Relaxed structures from a DFT study of these cases:
- WF6 adsorbed on a disordered RuO2 layer on Ru(0001), with 3.8 OH per nm² (a model of ruthenium's native oxide)
- the reaction WF6 → WF5* + F* (with further changes of bonds) on a disordered RuO2 layer on Ru(0001), with 3.8 OH per nm² (a model of ruthenium's native oxide)
- the reaction O-H* + WF6 → O-WF5* + HF on a disordered RuO2 layer on Ru(0001), with 3.8 OH per nm² (a model of ruthenium's native oxide)

They can include metastable forms and reference structures, such as a clean host or a free molecule. Learned potentials proposed many of the starting structures, and made any amorphous part.

A slab (H6O35Ru91, net moment 2.9 μB), relaxed in r2SCAN+rVV10 with the first 25 atoms held:
132
Lattice="13.485 0 0 -6.7425 11.6784 0 0 0 27.5" pbc="T T F"
Ru 1.348 0.779 6
Ru 4.045 0.779 6
Ru 6.742 0.779 6
Ru 9.44 0.779 6
Ru 12.136 0.779 6
Ru 0 3.114 6
Ru 2.697 3.114 6
Ru 5.394 3.114 6
Ru 8.091 3.114 6
Ru 10.788 3.114 6
Ru -1.348 5.45 6
Ru 1.348 5.45 6
Ru 4.045 5.45 6
Ru 6.742 5.45 6
Ru 9.44 5.45 6
Ru -2.697 7.786 6
Ru 0 7.786 6
Ru 2.697 7.786 6
Ru 5.394 7.786 6
Ru 8.091 7.786 6
Ru -4.045 10.121 6
Ru -1.348 10.121 6
Ru 1.348 10.121 6
Ru 4.045 10.121 6
Ru 6.742 10.121 6
Ru 5.386 1.561 8.03
Ru 1.338 3.898 8.025
Ru 4.034 3.901 8.041
Ru 9.432 3.878 8.014
Ru -2.68 6.226 8.023
Ru -0.018 6.245 8.034
Ru -4.043 8.545 8.041
Ru 1.354 8.568 8.036
Ru 6.743 8.558 8.016
Ru -5.371 10.917 8.037
Ru -2.7 10.889 8.038
Ru 0.006 1.535 8.07
Ru 8.098 1.548 8.067
Ru 10.782 1.545 8.074
Ru 2.664 1.564 8.074
Ru -1.36 3.895 8.057
Ru 6.745 3.882 8.061
Ru 2.73 6.236 8.052
Ru 5.41 6.207 8.074
Ru 8.074 6.238 8.054
Ru -1.346 8.569 8.051
Ru 4.072 8.59 8.065
Ru 0 10.893 8.06
Ru 2.714 10.889 8.102
Ru 5.393 10.914 8.067
Ru 9.438 5.419 10.033
Ru 1.346 5.528 10.028
Ru 6.683 0.755 10.113
Ru 4.033 0.873 10.099
Ru 5.387 3.088 10.106
Ru 8.095 3.059 10.115
Ru 10.742 3.094 10.059
Ru -0.031 3.191 10.074
Ru 2.6 3.169 10.137
Ru 6.773 5.36 10.147
Ru -2.687 7.739 10.091
Ru 5.431 7.697 10.14
Ru -0.013 7.798 10.114
Ru 2.776 7.793 10.099
Ru 8.165 7.783 10.125
Ru 1.252 10.028 10.149
Ru -3.99 10.064 10.103
Ru 6.828 10.25 10.059
Ru 1.306 0.832 10.234
Ru 12.164 0.81 10.186
Ru 9.431 0.852 10.202
Ru -1.301 5.437 10.167
Ru 4.101 5.454 10.16
Ru -1.299 10.126 10.157
Ru 4.257 10.052 10.282
O 2.61 10.77 11.385
O -0.579 4.272 11.768
O -2.706 9.903 11.818
O 6.57 0.577 12.039
O 3.988 1.313 11.974
O 8.868 2.191 11.954
O 9.498 5.13 11.951
O 1.194 6.096 11.995
O 5.696 7.394 12.04
O 2.242 3.476 12.106
O 8.457 7.666 12.121
O 2.99 7.966 12.071
O 11.893 1.1 12.208
Ru 6.823 8.928 12.247
O 5.085 9.963 12.225
O 1.297 1.028 12.266
Ru 4.113 3.275 12.342
O 6.881 4.804 12.285
Ru -3.915 11.509 12.339
O 4.159 5.292 12.399
Ru 6.528 11.359 12.369
Ru 6.847 2.475 12.46
Ru -2.996 8.058 12.63
Ru -2.156 5.515 12.707
Ru -0.266 7.502 12.67
Ru 1.695 9.382 12.673
Ru -0.797 10.453 12.792
O -5.395 10.261 12.917
Ru 0.864 4.561 13.152
O 10.989 3.684 13.278
Ru 8.246 5.879 13.251
Ru 2.668 6.455 13.251
Ru 5.789 5.994 13.482
O 5.328 2.748 13.563
O -1.426 8.711 13.583
Ru 12.064 2.11 13.808
Ru 9.313 2.801 13.772
O -0.542 5.841 13.778
O -3.389 6.556 13.812
O 1.303 7.835 13.82
O 0.768 10.567 13.804
O -2.447 11.268 13.865
H 4.545 0.486 14.142
H 7.743 0.787 14.138
O 0.121 3.032 14.052
O 7.647 1.757 14.235
O 8.436 4.308 14.334
O 7.134 7.067 14.31
O 12.906 0.308 14.37
O 4.28 6.998 14.413
O 2.275 4.921 14.602
H 0.256 0.449 14.838
O 10.559 1.961 14.886
H 6.39 4.183 15.016
O 5.67 4.834 14.985
H 4.227 6.63 15.307
H 1.846 5.249 15.404

A slab (F6H6O35Ru91W, net moment 1 μB), relaxed in r2SCAN+rVV10 with the first 25 atoms held:
139
Lattice="13.485 0 0 -6.7425 11.6784 0 0 0 27.5" pbc="T T F"
Ru 1.348 0.779 6
Ru 4.045 0.779 6
Ru 6.742 0.779 6
Ru 9.44 0.779 6
Ru 12.136 0.779 6
Ru 0 3.114 6
Ru 2.697 3.114 6
Ru 5.394 3.114 6
Ru 8.091 3.114 6
Ru 10.788 3.114 6
Ru -1.348 5.45 6
Ru 1.348 5.45 6
Ru 4.045 5.45 6
Ru 6.742 5.45 6
Ru 9.44 5.45 6
Ru -2.697 7.786 6
Ru 0 7.786 6
Ru 2.697 7.786 6
Ru 5.394 7.786 6
Ru 8.091 7.786 6
Ru -4.045 10.121 6
Ru -1.348 10.121 6
Ru 1.348 10.121 6
Ru 4.045 10.121 6
Ru 6.742 10.121 6
Ru 5.386 1.56 8.028
Ru 1.345 3.894 8.022
Ru 4.041 3.902 8.049
Ru 9.431 3.884 8.012
Ru -2.678 6.233 8.029
Ru -0.017 6.248 8.03
Ru 2.735 6.238 8.049
Ru -4.038 8.535 8.024
Ru 1.356 8.575 8.035
Ru 6.744 8.558 8.014
Ru -5.374 10.914 8.025
Ru -2.694 10.893 8.047
Ru 0.005 1.543 8.053
Ru 2.676 1.56 8.078
Ru 8.1 1.551 8.067
Ru 10.782 1.551 8.069
Ru -1.356 3.899 8.055
Ru 6.747 3.879 8.063
Ru 5.411 6.204 8.071
Ru 8.075 6.242 8.055
Ru -1.346 8.58 8.079
Ru 4.072 8.588 8.062
Ru -0.02 10.884 8.075
Ru 2.706 10.892 8.101
Ru 5.386 10.919 8.059
Ru 9.443 5.434 10.034
Ru 1.353 5.518 10.016
Ru 6.701 0.758 10.113
Ru 4.054 0.86 10.129
Ru 5.382 3.079 10.116
Ru 8.102 3.065 10.115
Ru 10.745 3.105 10.055
Ru -0.022 3.194 10.064
Ru 2.623 3.162 10.141
Ru 6.785 5.366 10.148
Ru 5.435 7.69 10.132
Ru -2.676 7.783 10.13
Ru 0.009 7.797 10.117
Ru 2.79 7.783 10.107
Ru 8.182 7.803 10.129
Ru -4.055 10.111 10.064
Ru 6.8 10.253 10.056
Ru 1.302 0.816 10.186
Ru 12.163 0.824 10.178
Ru 9.438 0.862 10.19
Ru -1.289 5.435 10.162
Ru 4.109 5.443 10.156
Ru 1.245 10.032 10.164
Ru -1.348 10.098 10.243
Ru 4.244 10.04 10.256
O 2.648 10.787 11.336
O -0.551 4.24 11.754
O 6.715 0.614 12.05
O 4.026 1.196 12.045
O 8.927 2.285 11.964
O 9.545 5.201 11.953
O 1.277 6.011 11.988
O 5.709 7.348 12.022
O 2.274 3.394 12.116
O 8.492 7.766 12.118
O 3.082 7.865 12.078
O -2.389 10.211 12.071
O 1.152 1.006 12.17
O 11.808 1.129 12.193
Ru 6.78 8.918 12.237
O 5.001 9.907 12.217
Ru -4.026 11.481 12.214
O 6.954 4.818 12.299
Ru 4.146 3.177 12.375
O 4.224 5.201 12.412
Ru 6.397 11.344 12.37
Ru 6.907 2.519 12.481
Ru -0.132 7.451 12.633
Ru 1.86 9.304 12.631
Ru -2.12 5.587 12.687
Ru -2.881 8.264 12.667
Ru -0.496 10.495 12.825
O -5.497 10.292 12.87
Ru 0.893 4.495 13.146
Ru 8.296 5.972 13.238
O 11.048 3.794 13.344
Ru 2.741 6.363 13.261
Ru 5.838 5.981 13.484
O 5.39 2.746 13.583
O -1.201 8.711 13.555
O -3.319 6.7 13.747
Ru 12.041 2.124 13.82
Ru 9.368 2.909 13.793
O -0.477 5.833 13.751
O 1.411 7.771 13.802
O 1.124 10.55 13.801
O 0.117 2.994 14.033
H 7.85 0.879 14.188
O 12.729 0.288 14.317
O 7.717 1.845 14.254
O 8.515 4.422 14.347
O 7.139 7.135 14.278
O 4.321 6.949 14.429
O -1.464 11.252 14.444
F 2.768 0.335 14.484
O 2.321 4.824 14.588
F -3.446 9.548 14.823
O 10.561 2.032 14.926
H -0.091 0.333 15.035
H 6.48 4.188 15.034
O 5.757 4.835 14.993
H 4.284 6.587 15.327
H 1.919 5.121 15.415
W -2.726 11.104 15.645
F 4.322 1.027 16.492
F 0.54 0.785 16.567
H 1.26 0.196 16.76
F -4.278 10.921 16.808
F -1.79 10.111 16.866

A slab (F5H5O35Ru91W, net moment 4 μB), relaxed in r2SCAN+rVV10 with the first 25 atoms held:
137
Lattice="13.485 0 0 -6.7425 11.6784 0 0 0 27.5" pbc="T T F"
Ru 1.348 0.779 6
Ru 4.045 0.779 6
Ru 6.742 0.779 6
Ru 9.439 0.779 6
Ru 12.136 0.779 6
Ru 0 3.114 6
Ru 2.697 3.114 6
Ru 5.394 3.114 6
Ru 8.091 3.114 6
Ru 10.788 3.114 6
Ru -1.349 5.45 6
Ru 1.348 5.45 6
Ru 4.045 5.45 6
Ru 6.742 5.45 6
Ru 9.439 5.45 6
Ru -2.697 7.786 6
Ru 0 7.786 6
Ru 2.697 7.786 6
Ru 5.394 7.786 6
Ru 8.091 7.786 6
Ru -4.046 10.121 6
Ru -1.349 10.121 6
Ru 1.348 10.121 6
Ru 4.045 10.121 6
Ru 6.742 10.121 6
Ru 5.389 1.554 8.019
Ru 1.336 3.899 8.028
Ru 4.036 3.896 8.04
Ru 9.434 3.881 8.016
Ru -2.682 6.229 8.019
Ru -0.018 6.245 8.032
Ru -4.044 8.548 8.044
Ru -1.345 8.57 8.049
Ru 1.361 8.565 8.042
Ru 6.743 8.556 8.021
Ru -5.378 10.916 8.038
Ru -2.7 10.885 8.04
Ru 0.003 1.542 8.068
Ru 8.098 1.547 8.062
Ru 10.782 1.546 8.072
Ru 2.667 1.566 8.065
Ru -1.359 3.895 8.055
Ru 6.749 3.886 8.052
Ru 2.735 6.23 8.056
Ru 5.407 6.206 8.086
Ru 8.074 6.238 8.057
Ru 4.076 8.585 8.074
Ru -0.001 10.89 8.064
Ru 2.715 10.888 8.105
Ru 5.392 10.915 8.072
Ru 9.444 5.428 10.036
Ru 1.337 5.527 10.027
Ru 6.685 0.757 10.109
Ru 4.031 0.873 10.091
Ru 5.447 3.063 10.089
Ru 8.089 3.053 10.106
Ru 10.744 3.097 10.058
Ru -0.04 3.193 10.079
Ru 2.564 3.158 10.136
Ru 6.779 5.361 10.149
Ru -2.689 7.744 10.09
Ru -0.011 7.797 10.107
Ru 2.779 7.789 10.108
Ru 8.166 7.78 10.134
Ru 1.254 10.03 10.149
Ru -3.998 10.074 10.105
Ru 6.822 10.255 10.065
Ru 1.317 0.828 10.21
Ru 12.167 0.813 10.183
Ru 9.431 0.854 10.198
Ru -1.303 5.441 10.168
Ru 4.108 5.449 10.192
Ru 5.434 7.693 10.165
Ru -1.297 10.118 10.167
Ru 4.26 10.053 10.286
O 2.613 10.783 11.379
O -0.635 4.299 11.763
O -2.724 9.914 11.817
O 6.539 0.626 12.04
O 4.006 1.349 11.956
O 8.818 2.258 11.952
O 9.511 5.137 11.951
O 1.184 6.103 11.984
O 2.22 3.468 12.103
O 5.708 7.406 12.086
O 8.447 7.674 12.14
O 3.011 8.026 12.073
O 1.301 1.031 12.242
O 11.895 1.14 12.208
Ru 4.132 3.328 12.187
O 5.089 9.982 12.233
O 6.884 4.825 12.301
Ru 6.833 8.955 12.253
O 4.168 5.327 12.399
Ru 6.526 11.389 12.381
Ru -3.898 11.546 12.357
Ru 6.816 2.533 12.485
Ru -2.993 8.065 12.628
Ru -2.15 5.52 12.71
Ru -0.276 7.521 12.67
Ru 1.69 9.387 12.663
Ru -0.801 10.492 12.784
O -5.388 10.295 12.895
Ru 0.904 4.597 13.181
O 10.98 3.707 13.343
Ru 8.263 5.886 13.271
Ru 2.658 6.445 13.258
Ru 5.791 6.027 13.476
O -1.426 8.735 13.573
O 5.175 2.658 13.711
Ru 12.058 2.121 13.826
Ru 9.283 2.823 13.788
O -0.542 5.862 13.768
O -3.385 6.571 13.816
O 1.301 7.846 13.807
O 0.771 10.598 13.78
O -2.437 11.307 13.849
O 0.11 3.038 14.019
H 4.546 0.53 14.128
H 7.706 0.81 14.139
O 7.615 1.782 14.23
O 12.907 0.329 14.378
H 5.383 3.378 14.364
O 8.449 4.328 14.367
O 4.259 7.008 14.397
O 7.162 7.005 14.389
O 2.224 5.035 14.49
O 10.516 1.904 14.862
H 5.527 11.461 14.856
O 5.779 4.762 15.042
H 4.176 6.738 15.332
F 4.422 3.305 16.753
W 5.781 4.57 16.849
F 6.998 3.183 16.901
F 4.523 5.988 16.923
F 7.171 5.77 17.051
F 5.602 4.561 18.703

A slab (F6H6O35Ru91W, net moment 6.3 μB), relaxed in r2SCAN+rVV10 with the first 25 atoms held:
139
Lattice="13.485 0 0 -6.7425 11.6784 0 0 0 27.5" pbc="T T F"
Ru 1.348 0.779 6
Ru 4.045 0.779 6
Ru 6.742 0.779 6
Ru 9.439 0.779 6
Ru 12.136 0.779 6
Ru 0 3.114 6
Ru 2.697 3.114 6
Ru 5.394 3.114 6
Ru 8.091 3.114 6
Ru 10.788 3.114 6
Ru -1.349 5.45 6
Ru 1.348 5.45 6
Ru 4.045 5.45 6
Ru 6.742 5.45 6
Ru 9.439 5.45 6
Ru -2.697 7.786 6
Ru 0 7.786 6
Ru 2.697 7.786 6
Ru 5.394 7.786 6
Ru 8.091 7.786 6
Ru -4.046 10.121 6
Ru -1.349 10.121 6
Ru 1.348 10.121 6
Ru 4.045 10.121 6
Ru 6.742 10.121 6
Ru 5.387 1.561 8.026
Ru 1.341 3.897 8.027
Ru 9.424 3.873 8.026
Ru -2.675 6.223 8.023
Ru -0.024 6.24 8.037
Ru 2.725 6.238 8.048
Ru 8.084 6.243 8.032
Ru -4.043 8.546 8.039
Ru -1.351 8.565 8.044
Ru 1.35 8.567 8.034
Ru 6.744 8.558 8.018
Ru -5.373 10.917 8.033
Ru -2.706 10.893 8.037
Ru 0.006 1.536 8.076
Ru 8.102 1.549 8.078
Ru 10.783 1.533 8.084
Ru 2.673 1.566 8.073
Ru -1.357 3.897 8.061
Ru 4.044 3.9 8.053
Ru 6.749 3.871 8.055
Ru 5.398 6.221 8.054
Ru 4.069 8.596 8.067
Ru -0.004 10.894 8.061
Ru 2.714 10.888 8.104
Ru 5.392 10.919 8.067
Ru 9.434 5.415 10.02
Ru 1.34 5.522 10.024
Ru 6.673 0.748 10.105
Ru 4.04 0.873 10.114
Ru 5.387 3.084 10.114
Ru 10.74 3.09 10.066
Ru -0.024 3.18 10.075
Ru 2.622 3.176 10.133
Ru 6.762 5.407 10.08
Ru 4.088 5.465 10.144
Ru -2.697 7.722 10.085
Ru 5.418 7.709 10.139
Ru -0.022 7.798 10.109
Ru 2.769 7.796 10.098
Ru 8.162 7.778 10.125
Ru 1.245 10.024 10.144
Ru -3.986 10.054 10.104
Ru -1.308 10.12 10.143
Ru 6.826 10.254 10.051
Ru 1.324 0.828 10.211
Ru 12.181 0.834 10.218
Ru 9.43 0.854 10.235
Ru 8.103 3.034 10.166
Ru -1.309 5.442 10.218
Ru 4.252 10.065 10.288
O 2.592 10.746 11.395
O -0.64 4.204 11.777
O -2.778 9.789 11.834
O 9.481 5.017 11.921
O 6.507 0.533 12.013
O 4.016 1.315 11.995
O 8.948 2.122 11.957
O 6.713 5.09 12.046
O 1.165 6.047 11.986
O 2.284 3.455 12.092
O 5.612 7.482 12.062
O 8.445 7.628 12.137
O 2.957 7.937 12.077
O 1.359 1.022 12.233
O 12.013 1.182 12.23
Ru 6.824 8.95 12.237
O 5.105 10.013 12.229
Ru -3.877 11.497 12.344
Ru 4.167 3.253 12.388
O 4.107 5.294 12.359
Ru 6.566 11.392 12.352
Ru -3.018 7.924 12.644
Ru 6.97 2.329 12.663
Ru -0.319 7.417 12.657
Ru 1.648 9.328 12.654
Ru -0.861 10.365 12.75
Ru -2.193 5.361 12.752
O -5.373 10.26 12.874
Ru 0.864 4.491 13.129
Ru 8.156 5.798 13.129
Ru 2.627 6.421 13.25
Ru 5.703 6.057 13.439
O 5.399 2.702 13.611
O 10.966 3.587 13.593
O -1.46 8.626 13.585
O 7.986 3.912 13.733
O -0.556 5.761 13.774
O -3.457 6.401 13.806
O 1.24 7.797 13.806
O 0.711 10.52 13.764
Ru 9.355 2.566 13.918
O 0.182 2.98 13.939
O -2.461 11.198 13.86
Ru 12.129 2.007 14.005
H 7.794 0.46 14.148
H 4.55 0.394 14.182
O 7.721 1.438 14.298
O 7.166 6.95 14.308
O 13.18 0.302 14.363
O 4.198 6.994 14.444
O 2.275 4.851 14.567
O 10.463 0.926 14.657
O 5.558 4.874 14.928
H 6.266 4.213 14.96
H 6.002 11.389 14.993
H 4.154 6.568 15.314
H 1.843 5.126 15.387
F 9.555 2.793 15.93
F 11.918 2.329 16.012
F 3.213 10.846 16.412
W 10.382 0.978 16.53
F 11.977 0.129 16.986
F 8.623 0.927 17.087
F 10.647 1.912 18.098
